Relaxed surfaces of ReTiNb13B30 (P-6m2)

Miller indices refer to the conventional cell with roughly a = 5.3 Å, c = 16.5 Å. A slab's termination, or an adsorbate's site, needn't be the most stable one. Unless it was free, the lattice is the bulk crystal's, which may come from another functional.

A (0001) slab (30 B, 13 Nb, 1 Re and 1 Ti atoms), relaxed in r2SCAN with the first 18 atoms held:
45
Lattice="5.3501 0 0 -2.675 4.6333 0 0 0 29.7559" pbc="T T F"
B 1.789 0.001 12.351
B 3.561 0.001 12.351
B 0.895 1.549 12.351
B 4.455 1.549 12.351
B 1.781 3.083 12.351
B 3.569 3.083 12.351
Nb 0 0 13.993
Nb 2.675 1.544 14.038
Nb 0 3.089 14.035
B -0.889 1.541 15.687
B 0.889 1.541 15.687
B -1.785 3.093 15.687
B 1.785 3.093 15.687
B -0.896 4.633 15.687
B 0.896 4.633 15.687
Nb 2.675 1.544 17.336
Nb 0 3.089 17.338
Nb 0 0 17.38
Nb 2.675 1.544 7.535
Ti 0 3.089 7.529
Re 0 0 7.714
B -0.894 1.557 9.004
B 0.894 1.557 9.004
B -1.774 3.081 9.004
B 1.774 3.081 9.004
B -0.88 4.629 9.004
B 0.88 4.629 9.004
Nb 0 0 10.702
Nb 2.675 1.544 10.684
Nb 0 3.089 10.665
B 1.785 0.001 19.018
B 3.565 0.001 19.018
B 0.893 1.545 19.018
B 4.457 1.545 19.018
B 1.783 3.087 19.018
B 3.567 3.087 19.018
Nb 0 0 20.641
Nb 2.675 1.544 20.637
Nb 0 3.089 20.631
B -0.891 1.546 22.301
B 0.891 1.546 22.301
B -1.782 3.089 22.301
B 1.782 3.089 22.301
B -0.891 4.632 22.301
B 0.891 4.632 22.301

A (10-13) slab (90 B, 39 Nb, 3 Re and 3 Ti atoms), relaxed in r2SCAN with the first 51 atoms held:
135
Lattice="5.3501 0 0 2.675 21.6461 0 0 0 25.3027" pbc="T T F"
Re 2.675 9.745 10.67
B 1.779 7.518 10.809
B 3.571 7.518 10.809
Nb 2.675 5.259 10.942
B 1.789 2.967 11.036
B 3.561 2.967 11.036
Nb 2.675 0.684 11.139
B 4.461 20.07 11.265
B 6.239 20.07 11.265
Nb 5.35 17.782 11.358
B 4.456 15.528 11.492
B 6.244 15.528 11.492
Nb 5.35 13.239 11.582
B 4.454 10.98 11.715
B 6.247 10.98 11.715
Ti 5.35 8.753 11.854
B 0.883 6.521 11.999
B 4.467 6.521 11.999
Nb 5.35 4.2 12.069
B 0.894 1.972 12.224
B 4.456 1.972 12.224
Nb 2.675 21.337 12.321
B 3.571 19.08 12.446
B 7.129 19.08 12.446
Nb 2.675 16.823 12.569
B 3.57 14.543 12.668
B 7.13 14.543 12.668
Nb 2.675 12.316 12.823
B 1.779 9.999 12.887
B 3.571 9.999 12.887
Nb 2.675 7.762 13.038
B 1.779 5.525 13.189
B 3.572 5.525 13.189
Nb 2.675 3.27 13.305
B 1.78 0.987 13.4
B 3.57 0.987 13.4
Nb 5.35 20.379 13.533
B 4.46 18.091 13.627
B 6.24 18.091 13.627
Nb 5.35 15.833 13.755
B 4.464 13.549 13.855
B 6.236 13.549 13.855
Nb 5.35 11.261 13.955
B 4.467 9.002 14.077
B 6.233 9.002 14.077
Re 5.35 6.77 14.222
B 0.896 4.543 14.361
B 4.454 4.543 14.361
Nb 5.35 2.284 14.494
B 3.561 21.638 14.588
B 7.14 21.638 14.588
B 0.845 6.06 7.548
B 4.505 6.06 7.548
Nb 5.35 8.208 7.576
B 0.842 1.499 7.755
B 4.509 1.499 7.755
Nb 5.35 3.73 7.772
B 3.517 18.593 7.982
B 7.183 18.594 7.982
Nb 2.675 20.836 7.991
B 1.836 14.049 8.237
B 3.515 14.049 8.237
Nb 2.675 16.286 8.218
B 1.81 9.522 8.427
B 3.541 9.522 8.427
B 1.804 4.971 8.503
B 3.545 4.971 8.502
Ti 2.675 11.774 8.455
Nb 2.675 7.232 8.599
B 1.806 0.431 8.713
B 3.544 0.431 8.713
Nb 2.675 2.719 8.789
B 4.481 17.53 8.94
B 6.219 17.53 8.941
Nb 5.35 19.823 9.023
B 4.468 12.975 9.179
B 6.232 12.976 9.179
Nb 5.35 15.283 9.258
Nb 5.35 10.778 9.52
B 4.46 8.538 9.661
B 6.24 8.538 9.661
Nb 5.35 6.256 9.811
B 0.901 4.002 9.852
B 4.449 4.002 9.851
Nb 5.35 1.734 10.01
B 3.572 21.108 10.075
B 7.128 21.108 10.075
Nb 2.675 18.827 10.234
B 3.57 16.56 10.302
B 7.13 16.56 10.302
B 1.785 12.01 10.523
B 3.565 12.01 10.523
Nb 2.675 14.266 10.479
Nb 2.675 19.345 14.646
B 3.572 17.062 14.821
B 7.128 17.062 14.821
Nb 2.675 14.796 14.883
B 1.779 12.509 15.046
B 3.571 12.51 15.046
Nb 2.675 10.227 15.102
Ti 2.675 5.77 15.319
B 1.772 7.953 15.266
B 3.578 7.952 15.267
B 1.771 3.521 15.492
B 3.579 3.522 15.492
Nb 2.675 1.205 15.618
Nb 5.35 18.34 15.859
B 4.478 20.617 15.912
B 6.223 20.616 15.912
Nb 5.35 13.794 16.097
B 4.479 16.086 16.18
B 6.221 16.086 16.181
Nb 5.35 9.262 16.332
B 4.484 11.54 16.415
B 6.217 11.54 16.414
Nb 5.351 4.781 16.548
B 4.488 7.007 16.663
B 6.213 7.007 16.662
Nb 5.35 0.259 16.78
B 0.855 2.574 16.905
B 4.495 2.575 16.905
Nb 2.675 17.341 16.907
B 3.519 19.577 16.898
B 7.181 19.576 16.899
Nb 2.675 12.774 17.131
B 3.516 15.021 17.135
B 7.183 15.02 17.134
Nb 2.675 8.207 17.344
Re 2.675 3.789 17.386
B 1.835 10.466 17.357
B 3.515 10.466 17.357
B 1.846 5.912 17.556
B 3.504 5.912 17.556
B 1.878 1.662 17.84
B 3.473 1.662 17.84

A (10-12) slab (90 B, 39 Nb, 3 Re and 3 Ti atoms), relaxed in r2SCAN with the first 54 atoms held:
135
Lattice="5.3501 0 0 0 19.0057 0 0 0 27.4055" pbc="T T F"
Nb 0 8.619 11.435
B 0.894 18.063 11.409
B 4.456 18.063 11.409
B 1.779 2.725 11.682
B 3.571 2.725 11.682
Re 2.675 12.229 11.682
Nb 0 15.832 11.925
B 0.895 6.394 11.956
B 4.455 6.394 11.956
Nb 2.675 0.531 12.225
B 1.779 10.067 12.235
B 3.571 10.067 12.235
Nb 0 4.204 12.508
B 0.897 13.637 12.477
B 4.454 13.637 12.477
B 1.78 17.315 12.748
B 3.57 17.315 12.748
Nb 2.675 7.873 12.787
B 0.89 1.975 13.027
B 4.46 1.975 13.027
Ti 0 11.476 13.03
B 1.789 5.639 13.308
B 3.561 5.639 13.308
Nb 2.675 15.156 13.317
B 0.883 9.31 13.59
B 4.467 9.31 13.59
Nb 0 18.785 13.575
Nb 2.675 3.415 13.836
B 1.779 12.892 13.812
B 3.571 12.892 13.812
Nb 0 7.042 14.092
B 0.886 16.56 14.1
B 4.464 16.56 14.1
B 1.786 1.218 14.382
B 3.564 1.218 14.382
Nb 2.675 10.723 14.379
Nb 0 14.332 14.625
B 0.894 4.882 14.662
B 4.456 4.882 14.662
B 1.779 8.553 14.945
B 3.572 8.553 14.945
Nb 2.675 17.994 14.901
Nb 0 2.66 15.183
B 0.883 12.135 15.168
B 4.467 12.135 15.168
Nb 2.675 6.36 15.481
B 1.781 15.804 15.454
B 3.569 15.804 15.454
B 0.896 0.466 15.728
B 4.454 0.466 15.728
Re 0 9.97 15.727
B 1.78 4.135 16.001
B 3.57 4.135 16.001
Nb 2.675 13.572 15.97
Nb 2.675 10.907 7.598
B 1.832 8.75 7.96
B 3.518 8.75 7.96
B 0.867 12.23 8.196
B 4.483 12.23 8.196
Nb 0 2.774 8.351
Nb 2.675 6.519 8.604
B 1.879 15.901 8.554
B 3.471 15.901 8.554
B 0.852 0.672 8.759
B 4.498 0.672 8.759
Nb 0 10.093 8.803
B 1.797 4.243 8.936
B 3.553 4.243 8.936
Ti 2.675 13.738 9.017
B 0.874 7.858 9.099
B 4.476 7.858 9.099
Nb 0 17.435 9.32
Nb 2.675 2.058 9.575
B 1.785 11.579 9.576
B 3.565 11.579 9.576
B 0.881 15.13 9.653
B 4.469 15.13 9.653
Nb 0 5.712 9.805
B 1.806 18.837 9.934
B 3.544 18.837 9.934
Nb 2.675 9.331 10.133
B 0.89 3.514 10.336
B 4.46 3.514 10.336
Nb 0 12.995 10.316
B 1.774 7.16 10.61
B 3.576 7.16 10.61
Nb 2.675 16.677 10.618
Nb 0 1.283 10.929
B 0.886 10.794 10.905
B 4.464 10.794 10.905
Nb 2.675 4.939 11.146
B 1.791 14.423 11.112
B 3.559 14.423 11.112
B 0.882 7.81 16.261
B 4.468 7.81 16.261
Nb 0 17.259 16.273
Nb 2.675 1.905 16.478
B 1.79 11.384 16.522
B 3.56 11.384 16.522
B 0.892 15.044 16.833
B 4.458 15.044 16.833
Nb 0 5.552 16.883
Ti 2.675 9.223 17.047
B 1.784 18.688 17.067
B 3.566 18.688 17.067
Nb 0 12.845 17.281
B 0.872 3.375 17.485
B 4.478 3.375 17.485
B 1.761 7.031 17.567
B 3.589 7.031 17.567
Nb 2.675 16.436 17.602
Nb 0 1.137 17.848
B 0.907 10.609 17.849
B 4.443 10.609 17.849
Nb 2.675 4.781 18.118
B 1.807 14.276 18.278
B 3.543 14.276 18.278
Nb 0 8.493 18.386
B 1.831 2.546 18.648
B 3.519 2.546 18.648
Nb 2.675 12.044 18.627
B 0.864 18.009 18.609
B 4.486 18.009 18.609
Nb 0 15.697 18.906
B 0.884 6.389 19.02
B 4.466 6.389 19.02
Nb 2.675 0.359 19.064
B 1.803 9.836 19.222
B 3.547 9.836 19.222
Re 2.675 7.72 19.327
B 0.85 13.434 19.45
B 4.5 13.434 19.45
B 1.87 17.201 19.679
B 3.48 17.201 19.679
Nb 0 11.349 19.841

A (10-10) slab (90 B, 39 Nb, 3 Re and 3 Ti atoms), relaxed in r2SCAN with the first 45 atoms held:
135
Lattice="5.3501 0 0 0 16.5936 0 0 0 27.151" pbc="T T F"
Ti 0 0 12.031
B 1.779 1.618 12.023
B 3.571 1.618 12.023
Nb 0 3.271 12.031
B 1.781 4.961 12.037
B 3.569 4.961 12.037
Nb 0 6.645 12.031
B 1.785 8.297 12.027
B 3.565 8.297 12.027
Nb 0 9.948 12.031
B 1.781 11.633 12.037
B 3.569 11.633 12.037
Nb 0 13.322 12.031
B 1.779 14.976 12.023
B 3.571 14.976 12.023
Nb 2.675 0 13.576
B 0.883 1.618 13.576
B 4.467 1.618 13.576
Nb 2.675 3.264 13.576
B 0.895 4.961 13.571
B 4.455 4.961 13.571
Nb 2.675 6.648 13.576
B 0.889 8.297 13.579
B 4.461 8.297 13.579
Nb 2.675 9.946 13.576
B 0.895 11.633 13.571
B 4.455 11.633 13.571
Nb 2.675 13.329 13.576
B 0.883 14.976 13.576
B 4.467 14.976 13.576
Re 0 0 15.12
B 1.779 1.618 15.128
B 3.572 1.618 15.128
Nb 0 3.353 15.12
B 1.789 4.961 15.119
B 3.561 4.961 15.119
Nb 0 6.603 15.12
B 1.779 8.297 15.121
B 3.571 8.297 15.121
Nb 0 9.99 15.12
B 1.789 11.633 15.119
B 3.561 11.633 15.119
Nb 0 13.241 15.12
B 1.779 14.976 15.128
B 3.572 14.976 15.128
B 0.865 1.639 7.422
B 4.485 1.639 7.422
B 0.857 4.959 7.396
B 4.493 4.959 7.396
B 0.861 8.297 7.389
B 4.489 8.297 7.389
B 0.857 11.635 7.396
B 4.493 11.635 7.396
B 0.865 14.954 7.422
B 4.485 14.954 7.422
Ti 2.675 0 7.492
Nb 2.675 3.277 7.483
Nb 2.675 6.626 7.469
Nb 2.675 9.967 7.469
Nb 2.675 13.317 7.483
Nb 0 0 8.924
B 1.787 1.637 8.935
B 3.563 1.637 8.935
Nb 0 3.288 8.933
B 1.78 4.963 8.915
B 3.57 4.963 8.915
Nb 0 6.633 8.906
B 1.782 8.297 8.915
B 3.568 8.297 8.915
Nb 0 9.961 8.906
B 1.78 11.631 8.915
B 3.57 11.631 8.915
Nb 0 13.306 8.933
B 1.787 14.956 8.935
B 3.563 14.956 8.935
Re 2.675 0 10.439
B 0.895 1.62 10.498
B 4.455 1.62 10.498
Nb 2.675 3.345 10.5
B 0.891 4.967 10.487
B 4.459 4.967 10.487
Nb 2.675 6.622 10.484
B 0.893 8.297 10.477
B 4.457 8.297 10.477
Nb 2.675 9.971 10.484
B 0.891 11.626 10.487
B 4.459 11.626 10.487
Nb 2.675 13.248 10.5
B 0.895 14.973 10.498
B 4.455 14.973 10.498
Ti 2.675 0 16.647
B 0.897 1.63 16.64
B 4.453 1.63 16.64
B 0.897 14.963 16.64
B 4.453 14.963 16.64
Nb 2.675 3.284 16.663
B 0.893 4.96 16.683
B 4.457 4.96 16.683
Nb 2.675 6.634 16.674
B 0.889 8.297 16.671
B 4.461 8.297 16.671
Nb 2.675 9.96 16.674
B 0.893 11.633 16.683
B 4.457 11.633 16.683
Nb 2.675 13.31 16.663
Nb 0 0 18.176
B 1.776 1.637 18.192
B 3.574 1.637 18.192
Nb 0 3.281 18.241
B 1.784 4.953 18.245
B 3.566 4.953 18.245
B 1.78 8.297 18.24
B 3.57 8.297 18.24
B 1.784 11.64 18.245
B 3.566 11.64 18.245
Nb 0 13.313 18.241
B 1.776 14.957 18.192
B 3.574 14.957 18.192
Nb 0 6.624 18.266
Nb 0 9.97 18.266
Re 2.675 0 19.449
Nb 2.675 3.272 19.684
Nb 2.675 6.632 19.686
Nb 2.675 9.961 19.686
Nb 2.675 13.322 19.684
B 0.878 1.542 19.751
B 4.472 1.542 19.751
B 0.862 4.941 19.763
B 4.488 4.941 19.763
B 0.862 8.297 19.768
B 4.488 8.297 19.768
B 0.862 11.653 19.763
B 4.488 11.653 19.763
B 0.878 15.052 19.751
B 4.472 15.052 19.751
